Relaxed structures: AlAs0.375P0.625/GaAs0.125P0.875 on GaAs(001)

Each layer is strained to the substrate's lattice, and an alloy is one quasirandom cell.

A superlattice of the two layers (Al24As15Ga24P33), relaxed in r2SCAN:
96
Lattice="7.9917 0 0 0 7.9917 0 0 0 32.1441" pbc="T T T"
Al 7.945 7.988 0.64
Al 7.934 4 0.658
Al 4.055 4.052 0.711
Al 4.044 7.936 0.693
As 1.982 4.013 2.024
As 1.982 7.975 2.021
P 6.012 7.975 2.034
P 6.012 4.013 2.056
Al 5.999 1.994 3.341
Al 1.996 1.998 3.401
Al 1.948 5.995 3.449
Al 6.044 5.998 3.389
As 4.011 1.997 4.778
As 7.979 1.997 4.781
As 4.009 5.996 4.776
P 7.978 5.996 4.784
Al 7.987 4.043 6.141
Al 7.987 7.946 6.143
Al 4.002 3.999 6.183
Al 4.001 7.989 6.185
P 1.984 4.01 7.476
P 6.008 4.01 7.474
P 1.984 7.979 7.477
P 6.008 7.978 7.475
Al 1.95 1.998 8.773
Al 6.041 1.998 8.756
Al 1.995 5.995 8.815
Al 5.998 5.994 8.798
As 4.006 1.997 10.122
P 7.98 1.997 10.122
P 4.008 5.996 10.117
P 7.981 5.996 10.12
Al 7.953 3.999 11.429
Al 7.949 7.989 11.436
Al 4.037 4.046 11.473
Al 4.04 7.943 11.48
As 1.984 4.012 12.819
P 6.009 4.011 12.8
As 1.984 7.976 12.821
P 6.009 7.977 12.819
Al 5.997 2.009 14.105
Al 1.997 1.998 14.197
Al 1.944 5.994 14.245
Al 6.044 5.983 14.152
As 4.021 5.984 15.548
As 4.024 2.008 15.554
As 7.965 2.007 15.553
P 7.962 5.984 15.553
Ga 7.976 4.043 16.936
Ga 7.934 7.943 16.898
Ga 4.055 7.988 16.942
Ga 4.009 4 16.981
P 1.981 4.012 18.26
P 6.009 4.011 18.285
As 1.983 7.977 18.256
P 6.011 7.976 18.285
Ga 1.941 2.042 19.585
Ga 6.049 2 19.569
Ga 1.994 5.95 19.635
Ga 5.999 5.991 19.618
As 3.998 2.003 20.916
P 7.988 2.006 20.939
P 3.999 5.985 20.933
P 7.989 5.986 20.941
Ga 0.002 7.989 22.244
Ga 4 4.035 22.28
Ga 7.986 3.998 22.257
Ga 3.994 7.949 22.27
P 1.993 4.002 23.572
P 5.997 4.002 23.569
P 1.993 7.985 23.569
P 5.998 7.985 23.567
Ga 1.999 1.997 24.873
Ga 5.993 2.004 24.867
Ga 1.992 5.994 24.884
Ga 5.999 5.987 24.876
P 4 2.003 26.182
P 7.987 2.003 26.18
P 4 5.989 26.185
P 7.987 5.988 26.183
Ga 4.036 0.001 27.479
Ga 0.001 4.001 27.5
Ga 3.995 3.995 27.507
Ga 7.953 7.987 27.47
P 1.992 4 28.828
P 5.999 4 28.806
As 1.993 7.988 28.836
P 6 7.988 28.811
Ga 6.03 2.002 30.105
Ga 5.997 5.99 30.128
Ga 1.958 2.046 30.176
Ga 1.995 5.947 30.197
As 4.021 2.007 31.512
P 7.963 2.007 31.489
P 4.023 5.984 31.483
P 7.966 5.985 31.483
